Relaxed structures from a DFT study of vanadium (V, which isn't a vacancy) on Si's site in SiC (P63mc)

They can include metastable forms and reference structures, such as a clean host or a free molecule. Learned potentials proposed many of the starting structures, and made any amorphous part.

A periodic cell (C48Si47V, atomic moments summing to 0.9 μB), relaxed in r2SCAN:
96
Lattice="0 0 10.0772 9.2335 5.3309 0 0 10.6619 0" pbc="T T T"
C 1.602 2.696 1.839
C 4.627 2.671 1.882
C 0.005 5.332 1.885
C 3.087 5.332 1.882
C 6.162 5.333 1.886
C 1.551 7.979 1.884
C 4.608 8.001 1.886
C 7.63 8.053 1.874
C 0.022 10.582 1.865
C 3.082 10.664 1.885
C 6.147 10.681 1.885
C 7.698 13.32 1.885
V -0.001 1.777 2.521
Si 1.547 4.447 2.513
Si 4.62 4.443 2.514
Si 0.005 7.106 2.515
Si 3.083 7.103 2.517
Si 6.142 7.11 2.516
Si 1.559 9.749 2.521
Si 4.618 9.777 2.515
Si 7.684 9.803 2.521
Si 3.092 12.441 2.515
Si 6.158 12.446 2.517
Si 7.695 15.096 2.514
C 3.077 1.779 4.41
C 1.54 4.442 4.407
C 4.617 4.443 4.409
C 0.001 7.106 4.41
C 3.078 7.107 4.41
C 6.147 7.109 4.412
C 1.539 9.77 4.416
C 4.615 9.775 4.41
C 7.69 9.777 4.416
C 6.155 12.44 4.41
C 7.691 15.097 4.409
C 9.22 7.103 4.491
Si 1.541 2.669 5.039
Si 4.618 2.666 5.033
Si 0.001 5.33 5.035
Si 3.08 5.332 5.032
Si 6.156 5.331 5.035
Si 1.541 7.993 5.036
Si 4.613 7.999 5.036
Si 7.677 8 5.049
Si 3.078 10.663 5.035
Si 6.153 10.665 5.037
Si 7.696 13.323 5.035
Si 9.226 15.979 5.046
C 1.547 2.67 6.929
C 0.003 5.331 6.922
C 3.084 5.334 6.918
C 6.159 5.332 6.922
C 1.543 7.993 6.923
C 4.617 7.999 6.924
C 7.69 8.001 6.936
C 0.002 10.654 6.934
C 3.08 10.663 6.922
C 6.155 10.665 6.924
C 4.624 13.329 6.919
C 7.697 13.325 6.922
Si 3.089 3.559 7.547
Si 0.004 3.556 7.553
Si 1.544 6.217 7.553
Si 4.621 6.222 7.553
Si 7.697 6.22 7.556
Si 0.005 8.877 7.555
Si 3.079 8.887 7.555
Si 6.152 8.891 7.557
Si 7.698 11.549 7.555
Si 1.543 11.551 7.552
Si 4.619 11.554 7.554
Si 6.162 14.217 7.553
C 0.003 3.556 9.447
C 3.096 3.563 9.433
C 1.545 6.217 9.448
C 4.625 6.224 9.449
C 0.006 8.876 9.445
C 3.08 8.887 9.449
C 6.153 8.892 9.449
C 7.698 11.549 9.449
C 1.544 11.55 9.446
C 4.619 11.555 9.448
C 6.165 14.219 9.449
C 7.701 6.223 9.452
Si 1.554 2.673 10.046
Si 4.624 2.67 10.071
Si 0.004 5.331 10.074
Si 3.086 5.333 10.07
Si 6.162 5.333 10.075
Si 1.544 7.992 10.074
Si 4.617 8 10.076
Si 7.692 8.002 10.07
Si 0.005 10.654 10.064
Si 3.081 10.663 10.074
Si 6.155 10.668 10.075
Si 7.699 13.325 10.074

A periodic cell (C92Si91V, charge +1), relaxed in r2SCAN:
184
Lattice="1.5389 7.9964 10.0772 10.7724 7.9964 0 -9.2335 10.6619 0" pbc="T T T"
Si -1.54 2.696 0.008
Si 1.541 2.697 0.008
Si -3.075 5.338 0.002
Si 0 5.342 -0.001
Si 3.075 5.339 0.001
Si 6.145 5.326 0.001
Si -4.606 7.993 0.001
Si 4.609 7.996 0
Si 7.667 7.982 0.008
Si -6.127 10.648 0.009
Si -3.071 10.659 0.001
Si 6.154 10.664 0.001
Si -4.616 13.327 0.002
Si -1.545 13.322 0.001
Si 1.54 13.323 0
Si 4.624 13.323 0.001
Si -0.027 15.974 0.009
Si 3.103 15.975 0.009
C 1.541 2.669 1.888
C 0 5.334 1.887
C 3.076 5.333 1.888
C -4.613 7.996 1.889
C -1.537 7.999 1.886
C 1.539 7.999 1.886
C 4.615 7.997 1.887
C 7.689 7.995 1.888
C -6.151 10.66 1.889
C -3.076 10.661 1.887
C 0.001 10.664 1.884
C 3.08 10.664 1.885
C 6.158 10.662 1.888
C 9.231 10.666 1.888
C -4.618 13.326 1.889
C -1.542 13.325 1.888
C 1.54 13.327 1.886
C 4.621 13.326 1.888
C 7.697 13.33 1.889
C -3.082 15.99 1.889
C -0.004 15.986 1.888
C 3.081 15.986 1.888
C 1.538 18.656 1.896
Si -1.539 4.452 2.523
Si 1.539 4.451 2.522
Si -3.073 7.11 2.52
Si 0.001 7.113 2.517
Si 3.076 7.11 2.516
Si 6.146 7.104 2.521
Si -4.607 9.77 2.524
Si -1.535 9.775 2.517
Si 1.54 9.777 2.514
Si 4.617 9.774 2.517
Si 7.691 9.775 2.522
Si 10.772 9.797 2.519
Si -6.152 12.44 2.522
Si -3.079 12.436 2.52
Si -0.001 12.438 2.517
Si 3.08 12.439 2.517
Si 6.159 12.439 2.52
Si -4.621 15.103 2.521
Si -1.547 15.097 2.523
Si 1.539 15.098 2.521
Si 4.626 15.098 2.523
Si -0.023 17.755 2.519
Si 3.1 17.755 2.519
C 1.539 4.444 4.414
C 0 7.109 4.413
C 3.077 7.109 4.412
C -4.615 9.773 4.414
C -1.539 9.774 4.412
C 1.539 9.775 4.411
C 4.617 9.774 4.412
C 7.693 9.774 4.412
C -6.155 12.439 4.413
C -3.079 12.438 4.414
C -0.001 12.439 4.412
C 3.079 12.44 4.412
C 6.157 12.44 4.414
C 9.233 12.44 4.415
C -4.618 15.104 4.415
C -1.541 15.103 4.414
C 1.538 15.102 4.411
C 4.618 15.103 4.414
C 7.695 15.105 4.415
C -3.079 17.769 4.413
C -0.002 17.769 4.409
C 3.078 17.768 4.409
C 1.538 20.435 4.409
Si -0.001 5.333 5.033
Si -1.54 7.998 5.032
Si 1.539 7.999 5.026
Si 4.617 7.998 5.032
Si -3.077 10.662 5.038
Si 0 10.663 5.03
Si 3.078 10.664 5.031
Si 6.154 10.664 5.037
Si 9.23 10.664 5.037
Si -4.615 13.327 5.038
Si -1.54 13.326 5.038
Si 1.539 13.325 5.036
Si 4.617 13.327 5.038
Si 7.693 13.329 5.039
Si -6.155 15.994 5.033
Si -3.079 15.992 5.038
Si -0.001 15.988 5.037
Si 3.077 15.988 5.037
Si 6.156 15.993 5.039
Si -1.542 18.66 5.037
Si 1.538 18.657 5.034
Si 4.619 18.659 5.037
Si 3.08 21.325 5.037
C 1.539 7.997 6.931
C -3.077 10.662 6.927
C -0.001 10.665 6.924
C 3.079 10.665 6.924
C 6.156 10.663 6.927
C -4.616 13.328 6.926
C -1.54 13.328 6.926
C 1.539 13.327 6.924
C 4.618 13.328 6.926
C 7.695 13.328 6.927
C 10.771 13.326 6.926
C -6.153 15.991 6.926
C -3.078 15.993 6.926
C 0 15.993 6.923
C 3.078 15.993 6.924
C 6.156 15.993 6.927
C 9.231 15.992 6.926
C -4.614 18.658 6.925
C -1.539 18.659 6.924
C 1.539 18.659 6.92
C 4.617 18.659 6.924
C 0 21.324 6.924
C 3.078 21.324 6.924
Si -0.01 8.891 7.53
Si 3.088 8.891 7.53
Si -7.694 16.87 7.531
Si -1.542 11.553 7.556
Si 1.539 11.554 7.552
Si 4.62 11.554 7.556
Si 7.695 11.551 7.558
Si -3.077 14.216 7.557
Si 0 14.216 7.555
Si 3.078 14.216 7.555
Si 6.155 14.217 7.557
Si 9.23 14.215 7.554
Si -4.613 16.88 7.554
Si -1.537 16.882 7.555
Si 1.539 16.882 7.553
Si 4.616 16.882 7.555
Si 7.69 16.883 7.556
Si -3.074 19.549 7.556
Si 0.002 19.547 7.554
Si 3.078 19.545 7.555
Si 6.155 19.547 7.557
Si 1.539 22.208 7.556
Si 4.618 22.208 7.556
C 3.125 8.912 9.434
C 1.539 11.557 9.449
C -1.537 16.882 9.45
C 1.54 16.884 9.448
C 4.616 16.883 9.45
C 10.726 16.907 9.435
C 0.001 19.547 9.449
C 3.08 19.548 9.449
C 3.077 24.824 9.436
C -1.541 11.555 9.452
C 4.62 11.556 9.452
C -3.075 14.216 9.452
C 0 14.22 9.45
C 3.077 14.219 9.45
C 6.153 14.217 9.452
C 9.227 14.212 9.451
C -4.611 16.878 9.45
C 7.69 16.882 9.452
C -3.072 19.546 9.452
C 6.158 19.547 9.452
C -1.542 22.21 9.453
C 1.536 22.206 9.451
C 4.621 22.206 9.452
V 1.541 7.998 10.037
Si 0.003 15.996 10.075
Si 3.077 15.997 10.074
Si 1.541 18.659 10.073
Si 4.618 18.659 10.074

A periodic cell (C92Si91V, charge -1, atomic moments summing to 1.8 μB), relaxed in r2SCAN:
184
Lattice="1.5389 7.9964 10.0772 10.7724 7.9964 0 -9.2335 10.6619 0" pbc="T T T"
Si -3.085 5.342 0
Si 0 5.326 0.001
Si 3.086 5.341 0.002
Si -1.541 7.995 0.002
Si 1.534 7.995 0.003
Si 4.608 8 0.002
Si -3.067 10.658 0.001
Si 0.004 10.66 0.003
Si 3.079 10.659 0.001
Si -1.543 13.316 0
Si 4.623 13.317 0
C 1.542 2.668 1.89
C 0.001 5.33 1.891
C 3.08 5.334 1.892
C -4.618 7.998 1.889
C -1.538 7.995 1.892
C 1.538 7.994 1.892
C 4.613 7.996 1.891
C 7.693 7.997 1.889
C -6.151 10.663 1.892
C -3.074 10.66 1.89
C 0.002 10.659 1.893
C 3.078 10.66 1.89
C 6.157 10.662 1.888
C 9.232 10.665 1.89
C -4.615 13.328 1.889
C -1.54 13.324 1.889
C 1.54 13.326 1.887
C 4.619 13.325 1.889
C 7.693 13.331 1.889
C -3.076 15.994 1.887
C -0.001 15.99 1.891
C 3.08 15.99 1.891
C 1.54 18.659 1.985
Si -1.541 4.439 2.518
Si 1.541 4.438 2.52
Si -3.082 7.108 2.52
Si 0.001 7.105 2.525
Si 3.077 7.108 2.527
Si 6.16 7.11 2.518
Si -4.618 9.776 2.52
Si -1.539 9.772 2.523
Si 1.54 9.769 2.526
Si 4.62 9.774 2.52
Si 7.699 9.771 2.518
Si 10.773 9.764 2.525
Si -6.158 12.438 2.518
Si -3.077 12.438 2.52
Si 0.001 12.44 2.519
Si 3.078 12.44 2.518
Si 6.156 12.438 2.52
Si -4.613 15.104 2.518
Si -1.535 15.105 2.518
Si 1.54 15.108 2.517
Si 4.614 15.105 2.519
Si 0.01 17.775 2.523
Si 3.071 17.775 2.524
C 1.54 4.443 4.414
C 0.001 7.108 4.42
C 3.076 7.109 4.421
C -4.614 9.774 4.416
C -1.537 9.773 4.415
C 1.54 9.771 4.42
C 4.618 9.774 4.413
C 7.695 9.771 4.417
C -6.158 12.438 4.418
C -3.078 12.437 4.416
C 0.001 12.441 4.412
C 3.077 12.442 4.411
C 6.155 12.437 4.416
C 9.23 12.439 4.412
C -4.615 15.102 4.411
C -1.539 15.103 4.415
C 1.539 15.107 4.416
C 4.617 15.104 4.415
C 7.692 15.104 4.412
C -3.078 17.769 4.411
C -0.01 17.764 4.429
C 3.09 17.764 4.429
C 1.539 20.448 4.429
Si -0.003 5.327 5.037
Si -1.542 7.994 5.038
Si 4.62 7.995 5.037
Si -3.077 10.661 5.041
Si 0.001 10.666 5.038
Si 3.079 10.666 5.038
Si 6.157 10.659 5.041
Si 9.234 10.663 5.043
Si -4.618 13.326 5.038
Si -1.539 13.329 5.037
Si 1.539 13.331 5.038
Si 4.617 13.328 5.038
Si 7.694 13.327 5.039
Si -6.153 15.99 5.038
Si -3.078 15.993 5.037
Si -0.002 15.994 5.043
Si 3.08 15.995 5.043
Si 6.154 15.994 5.038
Si -1.539 18.654 5.043
Si 1.54 18.658 5.031
Si 4.618 18.657 5.044
Si 3.075 21.326 5.046
Si 1.539 7.995 5.062
C -3.075 10.662 6.929
C 0 10.674 6.915
C 3.08 10.674 6.915
C 6.155 10.661 6.93
C -4.612 13.325 6.927
C -1.537 13.332 6.926
C 1.539 13.33 6.928
C 4.616 13.332 6.926
C 7.692 13.328 6.927
C 10.764 13.321 6.915
C -6.146 15.986 6.915
C -3.076 15.993 6.925
C 0.001 15.991 6.932
C 3.077 15.991 6.933
C 6.151 15.994 6.926
C 9.223 15.989 6.915
C -4.605 18.655 6.915
C -1.537 18.656 6.931
C 1.541 18.657 6.929
C 4.62 18.658 6.933
C -0.005 21.321 6.931
C 3.08 21.325 6.935
C 1.539 7.997 6.961
Si -0.025 8.9 7.563
Si 3.105 8.9 7.563
Si 1.54 11.549 7.558
Si -1.537 11.556 7.562
Si 4.617 11.555 7.562
Si 7.693 11.55 7.561
Si -3.077 14.218 7.559
Si 0.001 14.217 7.562
Si 3.078 14.216 7.563
Si 6.155 14.218 7.56
Si 9.236 14.217 7.557
Si -7.694 16.851 7.563
Si -4.618 16.883 7.557
Si -1.539 16.88 7.562
Si 1.539 16.881 7.562
Si 4.615 16.881 7.563
Si 7.691 16.879 7.563
Si -3.074 19.544 7.564
Si 0.001 19.544 7.561
Si 3.079 19.546 7.561
Si 6.159 19.546 7.562
Si 1.534 22.211 7.563
Si 4.622 22.21 7.563
C 3.212 8.963 9.403
C 10.64 16.96 9.402
C 3.078 24.725 9.404
C -1.552 11.58 9.455
C 1.54 11.552 9.452
C 4.632 11.579 9.455
C -3.081 14.222 9.453
C 0.001 14.217 9.457
C 3.079 14.216 9.458
C 6.158 14.225 9.454
C 9.235 14.216 9.45
C -4.618 16.885 9.451
C -1.54 16.877 9.457
C 1.536 16.88 9.458
C 4.606 16.879 9.457
C 7.666 16.881 9.455
C -3.045 19.546 9.457
C 0.006 19.537 9.457
C 3.08 19.541 9.456
C 6.158 19.54 9.455
C -1.537 22.214 9.455
C 1.523 22.186 9.456
C 4.634 22.186 9.456
V 1.54 7.998 10.006
Si -0.018 10.671 10.073
Si 3.097 10.671 10.073
Si 7.699 13.332 10.075
Si -3.086 15.997 10.076
Si 9.219 16.004 10.072
Si -4.6 18.672 10.074
Si 7.697 18.657 10.075
Si -3.075 21.325 10.075
Si 3.078 21.322 10.074
Si 1.542 23.969 10.073
Si 4.615 23.97 10.073

A periodic cell (C92Si91V, atomic moments summing to 0.9 μB), relaxed in r2SCAN:
184
Lattice="1.5389 7.9964 10.0772 10.7724 7.9964 0 -9.2335 10.6619 0" pbc="T T T"
Si -1.548 2.691 0.003
Si 1.55 2.689 0.002
Si -3.08 5.343 0.002
Si 0 5.337 0.001
Si 3.081 5.342 0.002
Si 6.153 5.332 0
Si -4.616 7.999 0.001
Si -1.539 7.999 0.001
Si 1.537 7.999 0.001
Si 4.613 8 0.002
Si 7.686 7.999 0.001
Si -6.144 10.665 0.002
Si -3.073 10.66 0.001
Si 0.002 10.662 0.001
Si 3.079 10.662 0
Si 6.158 10.664 0
Si -4.617 13.33 0
Si -1.544 13.319 0.002
Si 1.539 13.323 0
Si 4.624 13.32 0.002
Si -0.014 15.972 0.005
Si 3.093 15.971 0.005
C 1.54 2.668 1.889
C 0.001 5.333 1.89
C 3.078 5.334 1.891
C -4.616 7.998 1.889
C -1.538 7.998 1.89
C 1.539 7.997 1.89
C 4.615 7.997 1.89
C 7.692 7.997 1.888
C -6.153 10.663 1.89
C -3.077 10.662 1.889
C 0.001 10.662 1.89
C 3.079 10.662 1.889
C 6.158 10.662 1.888
C 9.233 10.665 1.89
C -4.617 13.328 1.889
C -1.541 13.325 1.889
C 1.539 13.326 1.888
C 4.62 13.325 1.89
C 7.695 13.331 1.89
C -3.079 15.993 1.888
C -0.004 15.986 1.893
C 3.082 15.987 1.892
C 1.537 18.641 1.938
Si -1.539 4.445 2.522
Si 1.54 4.444 2.521
Si -3.078 7.11 2.521
Si 0.001 7.109 2.522
Si 3.077 7.11 2.522
Si 6.155 7.108 2.519
Si -4.614 9.774 2.522
Si -1.539 9.774 2.521
Si 1.54 9.774 2.521
Si 4.618 9.775 2.519
Si 7.695 9.774 2.52
Si 10.773 9.772 2.515
Si -6.155 12.44 2.52
Si -3.079 12.438 2.521
Si 0 12.44 2.519
Si 3.079 12.44 2.519
Si 6.157 12.439 2.521
Si -4.617 15.105 2.52
Si -1.541 15.101 2.522
Si 1.539 15.102 2.521
Si 4.62 15.101 2.523
Si -0.008 17.765 2.525
Si 3.085 17.765 2.525
C 1.538 4.443 4.415
C 0.001 7.109 4.417
C 3.076 7.109 4.418
C -4.616 9.774 4.416
C -1.539 9.775 4.414
C 1.539 9.774 4.417
C 4.617 9.775 4.413
C 7.694 9.772 4.415
C -6.157 12.439 4.415
C -3.079 12.439 4.415
C 0 12.442 4.413
C 3.078 12.442 4.412
C 6.156 12.439 4.416
C 9.233 12.44 4.415
C -4.617 15.104 4.415
C -1.541 15.103 4.415
C 1.538 15.106 4.416
C 4.618 15.104 4.416
C 7.694 15.105 4.414
C -3.078 17.769 4.412
C -0.007 17.765 4.422
C 3.084 17.765 4.421
C 1.539 20.436 4.415
Si -0.001 5.33 5.038
Si -1.541 7.997 5.035
Si 1.539 7.998 5.044
Si 4.619 7.997 5.034
Si -3.077 10.663 5.04
Si 0 10.666 5.035
Si 3.079 10.667 5.035
Si 6.156 10.662 5.039
Si 9.233 10.662 5.039
Si -4.617 13.327 5.039
Si -1.54 13.328 5.039
Si 1.539 13.329 5.038
Si 4.617 13.328 5.039
Si 7.694 13.329 5.039
Si -6.155 15.992 5.038
Si -3.079 15.993 5.038
Si -0.003 15.991 5.042
Si 3.079 15.992 5.042
Si 6.155 15.994 5.039
Si -1.541 18.657 5.041
Si 1.539 18.655 5.034
Si 4.618 18.658 5.042
Si 3.077 21.324 5.04
C 1.54 7.998 6.946
C -3.076 10.663 6.929
C -0.001 10.672 6.92
C 3.08 10.672 6.919
C 6.156 10.663 6.928
C -4.615 13.327 6.927
C -1.539 13.332 6.927
C 1.539 13.331 6.927
C 4.617 13.332 6.927
C 7.694 13.329 6.928
C 10.77 13.326 6.926
C -6.152 15.991 6.926
C -3.078 15.994 6.927
C 0 15.993 6.929
C 3.078 15.994 6.93
C 6.155 15.995 6.927
C 9.228 15.992 6.92
C -4.609 18.657 6.918
C -1.538 18.659 6.928
C 1.539 18.658 6.926
C 4.618 18.659 6.929
C -0.001 21.323 6.927
C 3.078 21.324 6.93
Si -0.017 8.898 7.546
Si 3.098 8.899 7.543
Si -1.54 11.557 7.559
Si 1.54 11.555 7.556
Si 4.619 11.557 7.558
Si 7.694 11.551 7.559
Si -3.078 14.218 7.559
Si 0 14.218 7.56
Si 3.078 14.218 7.56
Si 6.156 14.219 7.559
Si 9.233 14.217 7.557
Si -7.694 16.866 7.556
Si -4.616 16.883 7.557
Si -1.539 16.882 7.56
Si 1.539 16.882 7.559
Si 4.616 16.883 7.56
Si 7.693 16.882 7.558
Si -3.075 19.548 7.559
Si 0 19.546 7.558
Si 3.078 19.546 7.559
Si 6.157 19.547 7.56
Si 1.537 22.209 7.561
Si 4.619 22.209 7.561
C 3.154 8.946 9.412
C 10.699 16.944 9.416
C 3.08 24.775 9.438
C -1.546 11.572 9.453
C 1.54 11.56 9.452
C 4.626 11.571 9.453
C -3.079 14.221 9.454
C 0 14.221 9.455
C 3.078 14.221 9.455
C 6.157 14.223 9.454
C 9.233 14.217 9.452
C -4.615 16.884 9.452
C -1.539 16.882 9.454
C 1.538 16.883 9.454
C 4.614 16.882 9.454
C 7.686 16.883 9.454
C -3.066 19.548 9.454
C 0.002 19.543 9.453
C 3.079 19.544 9.453
C 6.159 19.544 9.454
C -1.539 22.213 9.454
C 1.53 22.196 9.455
C 4.627 22.195 9.455
V 1.541 7.992 10.02

A periodic cell (C48Si47V, charge +1), relaxed in HSE06:
96
Lattice="0 0 10.0772 9.2335 5.3309 0 0 10.6619 0" pbc="T T T"
Si 1.539 2.693 0.01
Si 4.611 2.663 0.002
Si 0.001 5.337 0.002
Si 3.079 5.333 0.003
Si 6.131 5.317 0.01
Si 1.565 7.983 0.01
Si 4.623 7.994 0.002
Si 7.696 8.026 0.01
Si 3.102 10.648 0.01
Si 6.158 10.662 0.002
Si 7.671 13.314 0.01
C -0.001 0 1.888
C 1.54 2.67 1.89
C 4.616 2.665 1.888
C 0 5.333 1.888
C 3.078 5.332 1.888
C 6.151 5.33 1.89
C 1.542 7.994 1.889
C 4.618 7.996 1.888
C 7.692 8.001 1.89
C 3.083 10.662 1.89
C 6.156 10.662 1.888
C 7.692 13.323 1.889
Si 3.079 1.779 2.522
Si 1.539 4.45 2.524
Si 4.609 4.439 2.524
Si 7.671 4.429 2.52
Si -0.001 7.105 2.523
Si 3.082 7.103 2.524
Si 6.152 7.109 2.523
Si 9.232 7.134 2.519
Si 1.56 9.761 2.519
Si 4.622 9.77 2.524
Si 7.693 9.78 2.524
Si 6.149 12.434 2.523
C 3.076 1.777 4.414
C 1.537 4.444 4.415
C 4.614 4.44 4.415
C 7.694 4.442 4.41
C 0 7.109 4.414
C 3.079 7.107 4.416
C 6.155 7.107 4.414
C 9.232 7.109 4.411
C 1.539 9.774 4.411
C 4.617 9.772 4.415
C 7.694 9.775 4.415
C 6.154 12.438 4.415
Si 0 0.001 5.026
Si 1.541 2.669 5.033
Si 4.617 2.665 5.038
Si -0.001 5.332 5.039
Si 3.078 5.331 5.039
Si 6.151 5.331 5.034
Si 1.541 7.994 5.034
Si 4.617 7.996 5.039
Si 7.692 8 5.034
Si 3.082 10.663 5.034
Si 6.155 10.662 5.039
Si 7.693 13.324 5.034
C 0 0 6.928
C 1.538 2.668 6.926
C 4.616 2.665 6.927
C 0 5.332 6.927
C 3.078 5.331 6.927
C 6.155 5.329 6.926
C 1.542 7.998 6.926
C 4.619 7.996 6.927
C 7.696 7.998 6.926
C 3.079 10.66 6.926
C 6.156 10.662 6.927
C 7.693 13.328 6.926
Si 1.547 0.894 7.531
Si 7.687 6.224 7.531
Si 0.001 8.876 7.531
Si 0.001 3.558 7.555
Si 3.08 3.556 7.554
Si 6.154 3.552 7.555
Si 1.54 6.219 7.555
Si 4.615 6.22 7.555
Si 3.083 8.884 7.554
Si 6.156 8.887 7.556
Si 7.695 11.549 7.555
Si 4.62 11.551 7.554
C 1.567 0.905 9.442
C 7.664 6.239 9.442
C 0.002 8.85 9.442
C 0.002 3.56 9.451
C 3.079 3.555 9.451
C 6.153 3.552 9.452
C 1.542 6.221 9.451
C 4.614 6.22 9.451
C 3.084 8.883 9.451
C 6.158 8.888 9.452
C 7.695 11.548 9.452
C 4.617 11.55 9.451
V 9.232 5.331 10.044

A periodic cell (C48Si47V, net moment 1 μB), relaxed in HSE06:
96
Lattice="0 0 10.0772 9.2335 5.3309 0 0 10.6619 0" pbc="T T T"
Si 1.548 2.684 0
Si 4.615 2.667 -0.001
Si 0.001 5.333 -0.001
Si 3.083 5.333 0.002
Si 6.147 5.334 0
Si 1.555 7.978 0.005
Si 7.686 8.019 0
Si 3.086 10.665 0
Si 6.154 10.664 0.002
Si 7.682 13.31 0.005
C 1.538 2.667 1.889
C 4.616 2.665 1.888
C 0 5.331 1.888
C 3.078 5.33 1.889
C 6.152 5.33 1.888
C 1.543 7.991 1.893
C 4.618 7.996 1.887
C 7.695 7.999 1.889
C 3.08 10.662 1.888
C 6.155 10.662 1.889
C 7.69 13.321 1.893
C 9.232 15.975 1.933
Si 3.076 1.776 2.518
Si 1.538 4.444 2.52
Si 4.613 4.441 2.519
Si 7.685 4.436 2.526
Si 3.08 7.105 2.522
Si 6.155 7.107 2.518
Si 9.232 7.105 2.515
Si 1.545 9.768 2.524
Si 4.618 9.771 2.519
Si 7.693 9.775 2.52
Si 6.151 12.436 2.522
Si 9.232 12.437 2.521
C -0.001 1.778 4.415
C 3.076 1.776 4.412
C 1.537 4.445 4.412
C 4.613 4.44 4.413
C 0 7.109 4.416
C 3.08 7.106 4.415
C 6.156 7.107 4.412
C 1.544 9.768 4.421
C 4.619 9.771 4.412
C 7.695 9.776 4.413
C 6.152 12.437 4.415
C 7.688 15.099 4.422
Si 1.539 2.669 5.033
Si 4.615 2.665 5.038
Si 0 5.333 5.039
Si 3.078 5.331 5.038
Si 6.151 5.329 5.035
Si 1.542 7.994 5.039
Si 4.619 7.996 5.038
Si 7.695 8 5.034
Si 0 10.659 5.036
Si 3.082 10.66 5.034
Si 6.156 10.662 5.038
Si 7.691 13.325 5.04
C 0 0 6.94
C 1.54 2.673 6.918
C 4.617 2.667 6.926
C 0 5.334 6.928
C 3.078 5.332 6.925
C 6.15 5.329 6.92
C 1.542 7.995 6.927
C 4.617 7.997 6.927
C 7.694 8.004 6.919
C 3.084 10.66 6.919
C 6.155 10.664 6.925
C 7.692 13.325 6.927
Si 1.556 0.9 7.544
Si 7.679 6.231 7.544
Si 0.001 3.557 7.555
Si 3.08 3.557 7.557
Si 6.156 3.555 7.557
Si 1.542 6.218 7.56
Si 4.616 6.221 7.558
Si 0.001 8.871 7.555
Si 3.08 8.887 7.557
Si 6.155 8.889 7.558
Si 7.694 11.549 7.561
Si 4.619 11.552 7.557
C 1.602 0.941 9.416
C 7.631 6.276 9.417
C 0.003 8.792 9.441
C 0.002 3.561 9.451
C 3.087 3.566 9.452
C 6.157 3.557 9.453
C 1.549 6.209 9.455
C 4.61 6.223 9.453
C 3.081 8.887 9.452
C 6.149 8.901 9.452
C 7.69 11.539 9.455
C 4.623 11.555 9.452
V 9.23 15.985 10.026
Si 4.619 7.998 10.076

A periodic cell (C48Si47V, charge -1, net moment 2 μB), relaxed in HSE06:
96
Lattice="0 0 10.0772 9.2335 5.3309 0 0 10.6619 0" pbc="T T T"
Si 3.08 5.332 0.001
Si 6.158 10.663 0.001
C 1.539 2.669 1.889
C 4.616 2.666 1.886
C 0 5.331 1.887
C 3.078 5.331 1.89
C 6.152 5.33 1.89
C 1.542 7.995 1.89
C 4.617 7.996 1.886
C 7.694 8 1.89
C 3.081 10.66 1.889
C 6.155 10.662 1.89
C 7.691 13.325 1.89
C 0 0 1.985
Si 3.074 1.775 2.515
Si 1.537 4.442 2.517
Si 4.615 4.442 2.517
Si 7.702 4.447 2.526
Si 3.076 7.108 2.517
Si 6.157 7.106 2.515
Si 9.232 7.098 2.527
Si 1.529 9.778 2.527
Si 4.616 9.773 2.517
Si 7.693 9.773 2.517
Si 6.154 12.439 2.517
Si 9.232 12.441 2.515
C 3.075 1.776 4.412
C 1.537 4.448 4.411
C 4.611 4.439 4.411
C 7.686 4.438 4.432
C 3.082 7.105 4.411
C 6.156 7.107 4.413
C 9.232 7.118 4.433
C 1.546 9.768 4.433
C 4.62 9.77 4.411
C 7.694 9.779 4.411
C 6.15 12.437 4.41
C 9.232 12.44 4.413
Si 1.538 2.672 5.038
Si 4.614 2.664 5.038
Si 0 5.334 5.039
Si 3.078 5.331 5.037
Si 6.151 5.327 5.038
Si 1.544 7.994 5.039
Si 4.619 7.995 5.039
Si 7.695 8.003 5.039
Si 3.083 10.658 5.038
Si 6.155 10.662 5.037
Si 7.688 13.325 5.038
Si 0 0 5.054
C 1.542 2.678 6.917
C 4.616 2.665 6.926
C 0 5.332 6.927
C 3.078 5.331 6.922
C 6.143 5.328 6.917
C 1.548 7.987 6.917
C 4.618 7.996 6.927
C 7.691 8.01 6.917
C 3.09 10.659 6.917
C 6.156 10.662 6.922
C 7.686 13.318 6.917
C -0.001 0 6.96
Si 1.566 0.904 7.561
Si 0.001 3.553 7.558
Si 3.08 3.557 7.562
Si 6.158 3.555 7.558
Si 1.543 6.216 7.563
Si 4.614 6.22 7.562
Si 7.669 6.235 7.56
Si 0.001 8.855 7.56
Si 3.077 8.886 7.558
Si 6.155 8.889 7.563
Si 7.693 11.547 7.562
Si 4.621 11.55 7.562
C 1.672 0.965 9.402
C 7.562 6.298 9.402
C 0.001 8.732 9.402
C 0.002 3.551 9.453
C 3.096 3.574 9.454
C 6.161 3.557 9.453
C 1.55 6.196 9.455
C 4.594 6.225 9.455
C 3.076 8.888 9.453
C 6.141 8.907 9.455
C 7.689 11.527 9.455
C 4.643 11.556 9.454
V 0.001 0 10
Si 1.559 2.673 10.072
Si 4.622 2.668 10.072
Si 0.001 5.325 10.073
Si 6.141 5.344 10.072
Si 1.537 7.976 10.072
Si 4.612 8 10.073
Si 7.676 8.005 10.072
Si 3.094 10.676 10.072
Si 7.699 13.308 10.072
